Relaxed structures: Pnma SrZrO3(010) on C2/c V2Se9(110)

2 cells of SrZrO3(010) on 1 of V2Se9(110), with [10-1] along [001]; the film is strained by +2.5% and −3.5% in the plane and +0.6% along its normal. The learned potential PET-MAD placed the film on the substrate, for up to three pairs of terminations. DFT then relaxed up to 6 Å on each side of the interface, with the rest of the substrate held and the rest of the film rigid, and the same atoms of each slab alone.

The interface (60 O, 54 Se, 20 Sr, 12 V and 20 Zr atoms), relaxed in r2SCAN+rVV10:
166
Lattice="8.1498 0 0 -0.5548 8.178 0 0 0 57.6" pbc="T T F"
Se 5.01 5.797 6.824
Se 3.109 3.157 7.666
Se 7.029 5.812 7.93
V 5.429 4.095 8.487
Se 5.545 1.676 8.819
Se 1.713 4.207 9.24
Se 1.178 0.809 9.376
Se 2.638 7.87 9.404
Se 7.366 3.017 9.632
V 3.165 2.186 10.008
Se 4.413 4.621 10.443
Se 0.354 6.111 11.5
Se 6.149 7.09 11.51
V 2.14 0.204 11.619
Se 4.249 1.508 12.158
Se 2.251 2.63 12.312
Se 7.84 0.729 12.463
Se 2.791 6.322 12.469
Se 6.31 4.296 13.633
V 7.312 6.608 13.737
Se 1.61 7.539 14.101
Se 0.136 4.526 14.784
Se 5.24 7.455 14.881
Se 3.765 4.442 15.564
V 6.214 5.373 15.929
Se 7.215 7.684 16.032
Se 6.24 3.074 17.202
Se 2.585 5.659 17.196
Se 3.695 1.149 17.403
Se 1.72 2.322 17.423
V 3.792 3.599 18.053
Se 7.421 4.897 18.108
Se 5.003 5.891 18.164
Se 0.928 7.548 19.548
Se 7.214 0.364 19.603
V 2.694 1.662 19.659
Se 4.765 2.939 20.289
Se 2.79 4.113 20.309
Se 0.245 2.188 20.51
Se 3.346 7.78 20.516
Se 6.865 5.755 21.68
V -0.283 8.066 21.783
Se 2.72 0.819 22.148
Se 0.69 5.984 22.831
Se 6.35 0.736 22.927
Se 4.32 5.9 23.61
V 6.768 6.832 23.975
Se 0.175 0.965 24.079
Se 3.175 7.194 25.237
Se 6.816 4.554 25.282
Se 4.149 2.728 25.481
Se 2.193 3.897 25.779
V 4.374 5.158 26.116
Se -0.147 6.405 26.139
Se 5.597 7.401 26.15
Se 2.225 0.836 27.616
V 3.483 3.117 27.861
Se 5.043 1.144 28.305
Se 5.446 4.563 28.325
Se 3.448 5.695 28.377
Se 7.432 2.359 28.698
Se 1.385 3.465 29.379
Se 6.614 7.567 29.636
V 0.909 0.942 29.739
Se 0.593 6.599 29.684
Se 4.017 2.026 30.181
O 1.186 1.085 31.475
O 7.53 3.421 32.157
O 5.136 5.169 32.202
O 3.182 7.489 32.176
Zr 5.572 3.134 32.308
Zr 1.394 3.2 32.35
Zr 5.261 7.179 32.347
Zr 1.237 7.163 32.393
O 5.843 1.107 32.694
O 3.386 2.918 32.674
O 1.482 5.197 32.769
O 7.299 7.101 32.788
Sr 3.872 1.018 34.307
O 1.078 2.838 34.306
Sr 3.504 4.97 34.305
Sr 7.501 5.092 34.312
O 1.315 7.754 34.336
Sr 7.709 0.89 34.366
O 5.637 3.419 34.351
O 4.922 7.03 34.366
O 1.592 5.207 36.036
O 5.955 1.106 36.147
O 3.449 2.805 36.105
O 7.258 6.89 36.103
Zr 5.475 3.138 36.422
Zr 1.412 3.151 36.397
Zr 1.124 7.248 36.397
Zr 5.202 7.231 36.425
O 1.208 1.09 36.745
O 7.516 3.484 36.711
O 5.015 5.165 36.714
O 3.161 7.549 36.739
Sr 3.362 1.229 38.459
Sr 7.515 1.317 38.458
O 5.298 2.769 38.458
O 1.786 3.335 38.459
Sr 7.159 5.318 38.459
Sr 3.163 5.406 38.458
O 0.946 6.858 38.458
O 5.583 7.424 38.459
O 1.205 1.089 40.213
O 7.512 3.489 40.194
O 5.003 5.178 40.213
O 3.16 7.578 40.194
Zr 1.405 3.15 40.521
Zr 5.481 3.15 40.52
Zr 1.129 7.239 40.52
Zr 5.202 7.239 40.521
O 5.957 1.122 40.827
O 3.449 2.809 40.846
O 1.605 5.211 40.827
O 7.247 6.898 40.846
Sr 7.798 0.891 42.583
Sr 3.802 0.982 42.584
O 1.026 2.965 42.583
O 5.662 3.531 42.583
Sr 3.445 4.98 42.583
Sr 7.599 5.071 42.584
O 4.823 7.053 42.583
O 1.31 7.62 42.583
O 5.961 1.123 44.338
O 3.45 2.808 44.321
O 1.609 5.212 44.338
O 7.248 6.897 44.321
Zr 1.407 3.15 44.645
Zr 5.481 3.151 44.645
Zr 1.129 7.24 44.645
Zr 5.204 7.239 44.645
O 1.208 1.09 44.953
O 7.513 3.49 44.972
O 5.005 5.179 44.953
O 3.161 7.578 44.972
Sr 3.353 1.244 46.685
Sr 7.5 1.323 46.682
O 5.315 2.774 46.693
O 1.778 3.331 46.693
Sr 7.151 5.333 46.685
Sr 3.148 5.412 46.682
O 0.963 6.863 46.693
O 5.576 7.42 46.693
O 1.116 1.088 48.491
O 7.506 3.58 48.487
O 4.913 5.177 48.491
O 3.154 7.669 48.487
Zr 1.426 3.14 48.794
Zr 5.488 3.129 48.795
Zr 1.136 7.218 48.795
Zr 5.223 7.229 48.794
O 6.038 1.125 49.058
O 3.45 2.716 49.058
O 1.685 5.214 49.058
O 7.248 6.805 49.058
Sr 3.781 0.844 50.675
Sr 7.928 0.926 50.678
Sr 7.578 4.933 50.675
Sr 3.575 5.015 50.678
O 1.027 3.021 50.803
O 5.581 3.538 50.803
O 4.824 7.11 50.803
O 1.229 7.627 50.803

The strained slab of Pnma SrZrO3(010) alone (60 O, 20 Sr and 20 Zr atoms), relaxed in r2SCAN+rVV10:
100
Lattice="8.1498 0 0 -0.5548 8.178 0 0 0 32" pbc="T T F"
O 7.525 3.393 6.6
O 3.172 7.482 6.601
O 1.322 1.093 6.69
O 5.12 5.182 6.689
Zr 1.38 3.08 6.958
Zr 5.562 3.177 6.956
Zr 5.178 7.169 6.958
Zr 1.21 7.266 6.956
O 5.788 1.122 7.21
O 3.448 2.992 7.196
O 1.436 5.211 7.21
O 7.245 7.081 7.196
Sr 7.746 0.897 8.831
Sr 3.789 1.048 8.818
Sr 3.394 4.986 8.831
Sr 7.587 5.137 8.818
O 1.049 2.94 8.919
O 5.707 3.49 8.919
O 4.847 7.028 8.919
O 1.355 7.579 8.919
O 3.453 2.822 10.637
O 7.25 6.911 10.637
O 5.951 1.12 10.668
O 1.598 5.209 10.668
Zr 1.401 3.162 10.991
Zr 5.474 3.155 10.991
Zr 1.122 7.244 10.991
Zr 5.198 7.251 10.991
O 1.226 1.09 11.3
O 7.514 3.471 11.329
O 5.024 5.179 11.3
O 3.162 7.56 11.329
Sr 3.361 1.233 13.032
Sr 7.514 1.321 13.032
O 5.298 2.773 13.032
O 1.785 3.339 13.032
Sr 7.159 5.322 13.032
Sr 3.162 5.41 13.032
O 0.945 6.862 13.032
O 5.583 7.428 13.032
O 1.205 1.093 14.786
O 7.511 3.493 14.767
O 5.002 5.182 14.786
O 3.159 7.582 14.767
Zr 1.404 3.154 15.094
Zr 5.48 3.154 15.094
Zr 1.128 7.243 15.094
Zr 5.202 7.243 15.094
O 5.956 1.126 15.4
O 3.449 2.813 15.419
O 1.604 5.215 15.4
O 7.246 6.902 15.419
Sr 7.797 0.895 17.156
Sr 3.801 0.986 17.157
O 1.025 2.969 17.156
O 5.661 3.535 17.156
Sr 3.445 4.984 17.156
Sr 7.598 5.074 17.157
O 4.823 7.058 17.156
O 1.309 7.624 17.156
O 5.96 1.127 18.911
O 3.45 2.812 18.895
O 1.608 5.215 18.911
O 7.247 6.901 18.895
Zr 1.406 3.154 19.218
Zr 5.48 3.155 19.219
Zr 1.128 7.244 19.219
Zr 5.203 7.243 19.218
O 1.207 1.094 19.527
O 7.513 3.493 19.546
O 5.004 5.183 19.527
O 3.16 7.582 19.546
Sr 3.353 1.248 21.259
Sr 7.499 1.327 21.256
O 5.314 2.778 21.267
O 1.778 3.335 21.266
Sr 7.15 5.337 21.259
Sr 3.147 5.416 21.256
O 0.962 6.867 21.267
O 5.575 7.424 21.266
O 1.115 1.092 23.064
O 7.505 3.584 23.06
O 4.913 5.181 23.064
O 3.153 7.673 23.06
Zr 1.425 3.144 23.367
Zr 5.487 3.133 23.368
Zr 1.135 7.222 23.368
Zr 5.222 7.233 23.367
O 6.037 1.129 23.631
O 3.449 2.72 23.631
O 1.685 5.218 23.631
O 7.247 6.809 23.631
Sr 3.78 0.848 25.248
Sr 7.577 4.937 25.248
Sr 7.927 0.93 25.252
Sr 3.575 5.019 25.252
O 1.026 3.025 25.376
O 5.58 3.542 25.376
O 4.824 7.114 25.376
O 1.228 7.631 25.376

The interface (60 O, 54 Se, 20 Sr, 12 V and 20 Zr atoms), relaxed in r2SCAN+rVV10:
166
Lattice="8.1498 0 0 -0.5548 8.178 0 0 0 57.6" pbc="T T F"
Se 5.01 5.797 6.55
Se 3.109 3.157 7.392
Se 7.029 5.812 7.656
V 5.429 4.095 8.213
Se 5.545 1.676 8.545
Se 1.713 4.207 8.966
Se 1.178 0.809 9.102
Se 2.638 7.87 9.13
Se 7.366 3.017 9.358
V 3.165 2.186 9.734
Se 4.413 4.621 10.169
Se 0.354 6.111 11.226
Se 6.149 7.09 11.236
V 2.14 0.204 11.345
Se 4.249 1.508 11.884
Se 2.251 2.63 12.038
Se 7.84 0.729 12.189
Se 2.791 6.322 12.195
Se 6.31 4.296 13.359
V 7.312 6.608 13.463
Se 1.61 7.539 13.828
Se 0.136 4.526 14.51
Se 5.24 7.455 14.607
Se 3.765 4.442 15.29
V 6.214 5.373 15.655
Se 7.215 7.684 15.758
Se 6.24 3.074 16.928
Se 2.585 5.659 16.922
Se 3.695 1.149 17.129
Se 1.72 2.322 17.149
V 3.792 3.599 17.779
Se 7.421 4.897 17.835
Se 5.003 5.891 17.89
Se 7.214 0.364 19.329
Se 0.928 7.548 19.274
V 2.694 1.662 19.385
Se 4.765 2.939 20.015
Se 2.79 4.113 20.035
Se 0.245 2.188 20.236
Se 3.346 7.78 20.242
Se 6.865 5.755 21.406
V -0.283 8.066 21.509
Se 2.72 0.819 21.874
Se 0.69 5.984 22.557
Se 6.35 0.736 22.654
Se 4.32 5.9 23.336
V 6.768 6.832 23.701
Se 0.175 0.965 23.805
Se 3.162 7.189 24.927
Se 6.778 4.543 25.007
Se 4.174 2.728 25.222
Se 2.183 3.879 25.346
V 4.339 5.145 25.83
Se -0.186 6.372 25.884
Se 5.577 7.388 25.909
Se 1.958 0.826 26.883
V 3.271 3.104 27.537
Se 3.255 5.669 27.991
Se 7.185 2.376 28.13
Se 5.266 4.524 28.135
Se 4.792 1.135 28.15
Se 1.02 3.662 28.85
V 1.055 1.196 28.907
Se 7.05 7.651 29.269
Se 3.36 2.013 29.876
Se 1.019 7.235 30.206
O 2.193 2.097 32.237
O 6.75 2.557 32.309
Sr -0.082 4.607 32.29
Sr 4.102 4.629 32.324
O 6.036 6.066 32.305
O 2.575 6.585 32.257
Sr 4.361 0.496 32.431
Sr 0.165 0.626 32.451
O 4.376 2.821 34.028
O 1.78 4.422 34.01
O 0.053 6.892 33.999
O 6.187 0.328 34.055
Zr 2.345 2.421 34.28
Zr 6.411 2.428 34.311
Zr 2.071 6.468 34.273
Zr 6.161 6.473 34.288
O 2.909 0.368 34.538
O 0.33 1.991 34.624
O 6.715 4.455 34.632
O 4.135 6.064 34.609
Sr 4.693 0.111 36.376
Sr 0.697 0.21 36.382
O 6.05 2.198 36.395
O 2.532 2.758 36.37
Sr 0.347 4.222 36.392
Sr 4.49 4.302 36.395
O 1.743 6.301 36.368
O 6.346 6.844 36.389
O 2.844 0.362 38.124
O 0.335 2.051 38.105
O 6.642 4.451 38.124
O 4.132 6.14 38.105
Zr 2.366 2.389 38.432
Zr 6.442 2.389 38.432
Zr 2.09 6.478 38.432
Zr 6.164 6.478 38.432
O 6.242 0.329 38.739
O 1.89 4.418 38.739
O 4.398 2.731 38.757
O 0.045 6.82 38.757
Sr 0.248 0.469 40.495
Sr 4.402 0.56 40.494
O 2.185 2.008 40.494
O 6.821 2.575 40.495
Sr 0.05 4.649 40.494
Sr 4.045 4.558 40.495
O 5.982 6.097 40.494
O 2.469 6.664 40.495
O 6.239 0.328 42.249
O 4.397 2.732 42.233
O 1.886 4.417 42.249
O 0.045 6.821 42.233
Zr 2.366 2.389 42.557
Zr 6.441 2.39 42.557
Zr 2.088 6.479 42.557
Zr 6.164 6.478 42.557
O 2.842 0.361 42.865
O 0.334 2.05 42.884
O 6.64 4.45 42.865
O 4.131 6.139 42.884
Sr 4.684 0.134 44.619
Sr 0.688 0.222 44.619
O 6.061 2.204 44.62
O 2.549 2.771 44.619
Sr 0.332 4.223 44.619
Sr 4.485 4.311 44.619
O 1.709 6.293 44.62
O 6.346 6.859 44.619
O 2.844 0.362 46.374
O 0.335 2.051 46.355
O 6.642 4.451 46.374
O 4.132 6.14 46.355
Zr 2.377 2.387 46.666
Zr 6.447 2.378 46.666
Zr 2.094 6.467 46.666
Zr 6.174 6.476 46.666
O 6.237 0.33 46.982
O 4.397 2.735 47.011
O 1.885 4.418 46.982
O 0.045 6.824 47.011
O 2.157 2.051 48.732
O 6.795 2.59 48.734
O 5.955 6.14 48.732
O 2.442 6.679 48.734
Sr 0.258 0.416 48.832
Sr 4.448 0.554 48.821
Sr 4.055 4.505 48.832
Sr 0.096 4.643 48.821
O 6.393 0.327 50.456
O 4.401 2.57 50.467
O 2.04 4.416 50.456
O 0.049 6.659 50.467
Zr 2.285 2.365 50.699
Zr 6.466 2.466 50.697
Zr 6.082 6.455 50.699
Zr 2.114 6.555 50.697
O 2.762 0.359 50.956
O 0.324 2.118 51.028
O 6.559 4.448 50.956
O 4.121 6.207 51.028

The strained slab of Pnma SrZrO3(010) alone (60 O, 20 Sr and 20 Zr atoms), relaxed in r2SCAN+rVV10:
100
Lattice="8.1498 0 0 -0.5548 8.178 0 0 0 32" pbc="T T F"
O 2.286 1.977 6.621
O 6.832 2.486 6.622
O 6.079 6.069 6.621
O 2.478 6.573 6.622
Sr 4.29 0.491 6.756
Sr 0.289 0.576 6.758
Sr -0.064 4.586 6.757
Sr 4.086 4.664 6.758
O 6.171 0.296 8.375
O 4.413 2.794 8.369
O 1.819 4.384 8.375
O 0.06 6.882 8.366
Zr 2.376 2.384 8.631
Zr 6.437 2.37 8.632
Zr 2.084 6.458 8.633
Zr 6.172 6.474 8.632
O 2.949 0.332 8.928
O 0.359 1.929 8.934
O 6.747 4.422 8.928
O 4.156 6.019 8.935
Sr 4.715 0.097 10.744
Sr 0.718 0.181 10.742
O 6.099 2.174 10.725
O 2.557 2.725 10.724
Sr 0.362 4.184 10.744
Sr 4.515 4.269 10.742
O 1.745 6.262 10.725
O 6.355 6.815 10.724
O 2.864 0.332 12.474
O 0.355 2.021 12.455
O 6.661 4.421 12.474
O 4.152 6.11 12.455
Zr 2.386 2.36 12.781
Zr 6.462 2.36 12.782
Zr 2.11 6.449 12.782
Zr 6.183 6.449 12.781
O 6.262 0.299 13.088
O 4.417 2.701 13.107
O 1.91 4.388 13.088
O 0.065 6.79 13.107
Sr 0.268 0.439 14.845
Sr 4.421 0.53 14.844
O 2.205 1.978 14.844
O 6.841 2.545 14.844
Sr 4.065 4.528 14.845
Sr 0.069 4.619 14.844
O 6.002 6.067 14.844
O 2.489 6.634 14.844
O 6.258 0.298 16.599
O 4.416 2.702 16.582
O 1.906 4.387 16.599
O 0.064 6.791 16.582
Zr 2.386 2.359 16.907
Zr 6.46 2.36 16.906
Zr 2.108 6.449 16.906
Zr 6.183 6.448 16.907
O 2.862 0.331 17.214
O 0.353 2.02 17.234
O 6.659 4.42 17.214
O 4.151 6.109 17.234
Sr 4.704 0.104 18.969
Sr 0.707 0.192 18.969
O 6.081 2.175 18.969
O 2.569 2.741 18.969
Sr 0.352 4.193 18.969
Sr 4.505 4.281 18.969
O 1.728 6.264 18.969
O 6.366 6.83 18.969
O 2.864 0.332 20.723
O 0.355 2.021 20.704
O 6.661 4.421 20.723
O 4.152 6.11 20.704
Zr 6.466 2.348 21.015
Zr 2.397 2.357 21.015
Zr 2.114 6.437 21.015
Zr 6.194 6.446 21.015
O 6.257 0.3 21.331
O 1.905 4.389 21.331
O 4.417 2.705 21.36
O 0.064 6.794 21.36
O 2.177 2.021 23.082
O 6.814 2.56 23.083
O 5.974 6.11 23.082
O 2.462 6.649 23.083
Sr 0.277 0.386 23.181
Sr 4.468 0.524 23.17
Sr 4.075 4.475 23.181
Sr 0.116 4.613 23.17
O 6.412 0.297 24.805
O 4.42 2.54 24.817
O 2.06 4.386 24.805
O 0.068 6.629 24.817
Zr 2.304 2.336 25.048
Zr 6.486 2.436 25.047
Zr 6.102 6.425 25.048
Zr 2.133 6.525 25.047
O 2.781 0.33 25.305
O 6.579 4.418 25.305
O 0.344 2.088 25.378
O 4.141 6.177 25.378
